Relaxed structures from a DFT study of CH3C(CH)O adsorbed on Ni(111)

They can include metastable forms and reference structures, such as a clean host or a free molecule. Learned potentials proposed many of the starting structures, and made any amorphous part.

A slab (C3H4Ni64O, net moment 39.1 μB), relaxed in rev-vdW-DF2 with the first 32 atoms held:
72
Lattice="9.8909 0 0 -4.9455 8.5658 0 0 0 22.5" pbc="T T F"
Ni 0 0 6
Ni 2.473 0 6
Ni 4.946 0 6
Ni 7.418 0 6
Ni -1.236 2.141 6
Ni 1.236 2.141 6
Ni 3.709 2.141 6
Ni 6.182 2.141 6
Ni -2.473 4.283 6
Ni 0 4.283 6
Ni 2.473 4.283 6
Ni 4.946 4.283 6
Ni -3.709 6.424 6
Ni -1.236 6.424 6
Ni 1.236 6.424 6
Ni 3.709 6.424 6
Ni 0 1.428 8.019
Ni 2.473 1.428 8.019
Ni 4.946 1.428 8.019
Ni 7.418 1.428 8.019
Ni -1.236 3.569 8.019
Ni 1.236 3.569 8.019
Ni 3.709 3.569 8.019
Ni 6.182 3.569 8.019
Ni -2.473 5.71 8.019
Ni 0 5.71 8.019
Ni 2.473 5.71 8.019
Ni 4.946 5.71 8.019
Ni -3.709 7.852 8.019
Ni -1.236 7.852 8.019
Ni 1.236 7.852 8.019
Ni 3.709 7.852 8.019
Ni 1.23 0.7 10.04
Ni 3.711 0.714 10.026
Ni 6.194 0.708 10.043
Ni 8.662 0.701 10.039
Ni 0.007 2.846 10.027
Ni 2.476 2.845 10.026
Ni 7.421 2.846 10.025
Ni -1.233 4.994 10.024
Ni 1.241 4.993 10.022
Ni 3.712 4.995 10.042
Ni 6.179 4.995 10.039
Ni -0.006 7.142 10.017
Ni 2.466 7.138 10.014
Ni 4.945 7.132 10.04
Ni 4.95 2.878 10.068
Ni -2.486 7.128 10.051
Ni 2.493 0.009 12.024
Ni 4.948 0.003 12.026
Ni 1.242 2.123 12.03
Ni 3.717 2.142 12.034
Ni 6.194 2.131 12.028
Ni -1.224 2.151 12.02
Ni -2.425 4.248 12.005
Ni 2.443 4.239 12.01
Ni 0.007 4.269 12.027
Ni -1.214 6.421 12.019
Ni 1.185 6.411 12.008
Ni 3.586 6.388 12.029
Ni 0.022 0.004 12.106
Ni 4.963 4.282 12.134
Ni -3.631 6.414 12.068
Ni 2.468 8.563 12.078
C 3.954 7.722 13.472
O 5.329 5.721 13.64
C 4.24 6.423 14.01
H 3.232 8.289 14.1
H 3.332 4.765 15.021
C 3.498 5.841 15.178
H 2.532 6.338 15.329
H 4.111 5.958 16.087

A slab (C3H4Ni64O, net moment 39.2 μB), relaxed in rev-vdW-DF2 with the first 32 atoms held:
72
Lattice="9.8909 0 0 -4.9455 8.5658 0 0 0 22.5" pbc="T T F"
Ni 0 0 6
Ni 2.473 0 6
Ni 4.946 0 6
Ni 7.418 0 6
Ni -1.236 2.141 6
Ni 1.236 2.141 6
Ni 3.709 2.141 6
Ni 6.182 2.141 6
Ni -2.473 4.283 6
Ni 0 4.283 6
Ni 2.473 4.283 6
Ni 4.946 4.283 6
Ni -3.709 6.424 6
Ni -1.236 6.424 6
Ni 1.236 6.424 6
Ni 3.709 6.424 6
Ni 0 1.428 8.019
Ni 2.473 1.428 8.019
Ni 4.946 1.428 8.019
Ni 7.418 1.428 8.019
Ni -1.236 3.569 8.019
Ni 1.236 3.569 8.019
Ni 3.709 3.569 8.019
Ni 6.182 3.569 8.019
Ni -2.473 5.71 8.019
Ni 0 5.71 8.019
Ni 2.473 5.71 8.019
Ni 4.946 5.71 8.019
Ni -3.709 7.852 8.019
Ni -1.236 7.852 8.019
Ni 1.236 7.852 8.019
Ni 3.709 7.852 8.019
Ni 1.24 0.722 10.037
Ni 6.183 0.712 10.028
Ni 8.659 0.71 10.025
Ni 0.003 2.853 10.029
Ni 2.477 2.853 10.049
Ni 7.416 2.853 10.027
Ni -1.221 4.984 10.047
Ni 1.237 4.992 10.028
Ni 3.708 4.99 10.029
Ni 6.184 4.989 10.025
Ni -2.469 7.135 10.023
Ni -0.001 7.136 10.026
Ni 2.477 7.133 10.026
Ni 4.95 7.135 10.027
Ni 3.71 0.727 10.051
Ni 4.931 2.844 10.056
Ni 6.193 2.136 12.023
Ni 8.625 2.121 12.019
Ni 4.955 4.295 12.015
Ni 7.413 4.281 12.026
Ni -1.239 6.419 12.023
Ni 3.716 6.428 12.023
Ni 6.183 6.417 12.028
Ni 1.237 6.456 12.017
Ni -2.478 8.531 12.006
Ni 4.938 8.548 12.024
Ni 0.01 8.55 12.019
Ni 2.476 8.561 12.027
Ni 1.19 2.112 12.068
Ni -0.012 4.278 12.085
Ni 2.473 4.333 12.059
Ni 3.729 2.127 12.155
C 1.393 3.54 13.436
O 3.246 2.133 14.012
H 0.559 4.062 13.98
C 2.1 2.644 14.31
C 1.567 2.304 15.675
H 0.51 2.577 15.783
H 1.694 1.228 15.861
H 2.155 2.844 16.433

A slab (C3H4Ni64O, net moment 39.4 μB), relaxed in rev-vdW-DF2 with the first 32 atoms held:
72
Lattice="9.8909 0 0 -4.9455 8.5658 0 0 0 22.5" pbc="T T F"
Ni 0 0 6
Ni 2.473 0 6
Ni 4.946 0 6
Ni 7.418 0 6
Ni -1.236 2.141 6
Ni 1.236 2.141 6
Ni 3.709 2.141 6
Ni 6.182 2.141 6
Ni -2.473 4.283 6
Ni 0 4.283 6
Ni 2.473 4.283 6
Ni 4.946 4.283 6
Ni -3.709 6.424 6
Ni -1.236 6.424 6
Ni 1.236 6.424 6
Ni 3.709 6.424 6
Ni 0 1.428 8.019
Ni 2.473 1.428 8.019
Ni 4.946 1.428 8.019
Ni 7.418 1.428 8.019
Ni -1.236 3.569 8.019
Ni 1.236 3.569 8.019
Ni 3.709 3.569 8.019
Ni 6.182 3.569 8.019
Ni -2.473 5.71 8.019
Ni 0 5.71 8.019
Ni 2.473 5.71 8.019
Ni 4.946 5.71 8.019
Ni -3.709 7.852 8.019
Ni -1.236 7.852 8.019
Ni 1.236 7.852 8.019
Ni 3.709 7.852 8.019
Ni 1.241 0.711 10.025
Ni 3.717 0.713 10.028
Ni 8.661 0.719 10.032
Ni 0.008 2.855 10.027
Ni 2.484 2.855 10.027
Ni 7.423 2.853 10.048
Ni -1.229 4.994 10.027
Ni 1.228 4.986 10.049
Ni 3.715 4.992 10.024
Ni 6.193 4.991 10.033
Ni -2.469 7.135 10.025
Ni 0.01 7.139 10.027
Ni 2.475 7.138 10.024
Ni 4.949 7.136 10.027
Ni 6.19 0.73 10.055
Ni 4.967 2.847 10.055
Ni 1.275 2.122 12.018
Ni 3.706 2.139 12.022
Ni 2.485 4.283 12.026
Ni 4.938 4.303 12.011
Ni -3.706 6.432 12.023
Ni 1.248 6.426 12.026
Ni 3.715 6.422 12.027
Ni -1.228 6.456 12.018
Ni 2.493 8.543 12.01
Ni -4.93 8.555 12.024
Ni -2.465 8.563 12.026
Ni 0.003 8.556 12.021
Ni -1.183 2.12 12.055
Ni -2.459 4.326 12.055
Ni 0.015 4.286 12.085
Ni 6.175 2.132 12.16
C -1.378 3.474 13.451
O 6.508 2.315 14.047
H -0.522 3.971 13.983
C 7.576 2.929 14.397
C 7.822 3.072 15.874
H -1.09 2.645 16.137
H -2.044 4.139 16.145
H 7.032 2.568 16.442

A slab (C3H4Ni64O, net moment 39.3 μB), relaxed in rev-vdW-DF2 with the first 32 atoms held:
72
Lattice="9.8909 0 0 -4.9455 8.5658 0 0 0 22.5" pbc="T T F"
Ni 0 0 6
Ni 2.473 0 6
Ni 4.946 0 6
Ni 7.418 0 6
Ni -1.236 2.141 6
Ni 1.236 2.141 6
Ni 3.709 2.141 6
Ni 6.182 2.141 6
Ni -2.473 4.283 6
Ni 0 4.283 6
Ni 2.473 4.283 6
Ni 4.946 4.283 6
Ni -3.709 6.424 6
Ni -1.236 6.424 6
Ni 1.236 6.424 6
Ni 3.709 6.424 6
Ni 0 1.428 8.019
Ni 2.473 1.428 8.019
Ni 4.946 1.428 8.019
Ni 7.418 1.428 8.019
Ni -1.236 3.569 8.019
Ni 1.236 3.569 8.019
Ni 3.709 3.569 8.019
Ni 6.182 3.569 8.019
Ni -2.473 5.71 8.019
Ni 0 5.71 8.019
Ni 2.473 5.71 8.019
Ni 4.946 5.71 8.019
Ni -3.709 7.852 8.019
Ni -1.236 7.852 8.019
Ni 1.236 7.852 8.019
Ni 3.709 7.852 8.019
Ni 1.242 0.714 10.024
Ni 3.708 0.715 10.027
Ni 6.186 0.71 10.025
Ni 8.659 0.711 10.028
Ni 0.005 2.861 10.032
Ni 4.947 2.854 10.028
Ni 7.424 2.853 10.025
Ni -1.233 4.997 10.027
Ni 6.181 4.997 10.027
Ni -2.457 7.129 10.048
Ni 0.001 7.135 10.027
Ni 2.47 7.131 10.032
Ni 4.948 7.133 10.024
Ni 2.475 2.871 10.054
Ni 1.242 4.994 10.05
Ni 3.697 4.987 10.054
Ni 2.47 0.001 12.025
Ni 4.947 0.032 12.018
Ni 7.425 0.007 12.023
Ni 1.229 2.119 12.009
Ni 3.718 2.13 12.022
Ni 6.186 2.139 12.027
Ni 8.651 2.131 12.023
Ni 4.96 4.28 12.022
Ni 7.391 4.266 12.018
Ni 3.725 6.442 12.01
Ni 6.179 6.426 12.025
Ni -4.943 8.564 12.028
Ni -0.042 4.262 12.059
Ni -1.244 6.428 12.083
Ni 1.233 6.471 12.059
Ni 2.493 4.271 12.16
C 0.158 5.62 13.452
O 2.162 4.457 14.048
H -0.698 6.115 13.985
C 1.093 5.072 14.398
C 0.842 5.206 15.874
H -0.124 4.746 16.134
H 0.782 6.27 16.149
H 1.644 4.724 16.443

A slab (C3H4Ni64O, net moment 39.2 μB), relaxed in rev-vdW-DF2 with the first 32 atoms held:
72
Lattice="9.8909 0 0 -4.9455 8.5658 0 0 0 22.5" pbc="T T F"
Ni 0 0 6
Ni 2.473 0 6
Ni 4.946 0 6
Ni 7.418 0 6
Ni -1.236 2.141 6
Ni 1.236 2.141 6
Ni 3.709 2.141 6
Ni 6.182 2.141 6
Ni -2.473 4.283 6
Ni 0 4.283 6
Ni 2.473 4.283 6
Ni 4.946 4.283 6
Ni -3.709 6.424 6
Ni -1.236 6.424 6
Ni 1.236 6.424 6
Ni 3.709 6.424 6
Ni 0 1.428 8.019
Ni 2.473 1.428 8.019
Ni 4.946 1.428 8.019
Ni 7.418 1.428 8.019
Ni -1.236 3.569 8.019
Ni 1.236 3.569 8.019
Ni 3.709 3.569 8.019
Ni 6.182 3.569 8.019
Ni -2.473 5.71 8.019
Ni 0 5.71 8.019
Ni 2.473 5.71 8.019
Ni 4.946 5.71 8.019
Ni -3.709 7.852 8.019
Ni -1.236 7.852 8.019
Ni 1.236 7.852 8.019
Ni 3.709 7.852 8.019
Ni 1.241 0.711 10.023
Ni 3.708 0.713 10.027
Ni 6.186 0.709 10.025
Ni 8.659 0.711 10.028
Ni 0.004 2.863 10.037
Ni 4.946 2.853 10.028
Ni 7.423 2.852 10.025
Ni -1.234 4.995 10.029
Ni 1.241 4.995 10.049
Ni 6.179 4.995 10.027
Ni -2.458 7.126 10.048
Ni 0.001 7.133 10.028
Ni 2.472 7.131 10.029
Ni 4.947 7.131 10.025
Ni 2.474 2.869 10.052
Ni 3.695 4.986 10.056
Ni 4.946 0.031 12.017
Ni 7.425 0.004 12.023
Ni 1.23 2.109 12.006
Ni 3.719 2.127 12.02
Ni 6.185 2.137 12.027
Ni 8.648 2.125 12.024
Ni 4.957 4.278 12.023
Ni 7.389 4.263 12.019
Ni 3.719 6.438 12.014
Ni 6.177 6.423 12.026
Ni -2.476 8.562 12.023
Ni 4.947 8.559 12.028
Ni -0.046 4.256 12.066
Ni -1.247 6.421 12.085
Ni 1.236 6.473 12.058
Ni 2.492 4.269 12.157
C 0.16 5.672 13.441
O 2.039 4.304 14.023
H -0.676 6.194 13.98
C 0.906 4.83 14.336
C 0.423 4.562 15.735
H -0.636 4.816 15.859
H 0.586 3.505 15.985
H 1.018 5.166 16.44
